Relaxed crystal structures

Mn5O8 (C2/m), relaxed in r2SCANh:
{"group": "C2/m", "cell": {"a": 10.311, "b": 5.691, "c": 4.841, "beta": 109.26}, "sites": [["Mn", "2a", 0, 0, 0], ["Mn", "4h", 0, 0.2598, 0.5], ["Mn", "4i", 0.2811, 0, 0.8437], ["O", "4i", 0.1024, 0, 0.4066], ["O", "4i", 0.3948, 0, 0.5654], ["O", "8j", 0.1094, 0.2256, 0.8946]]}
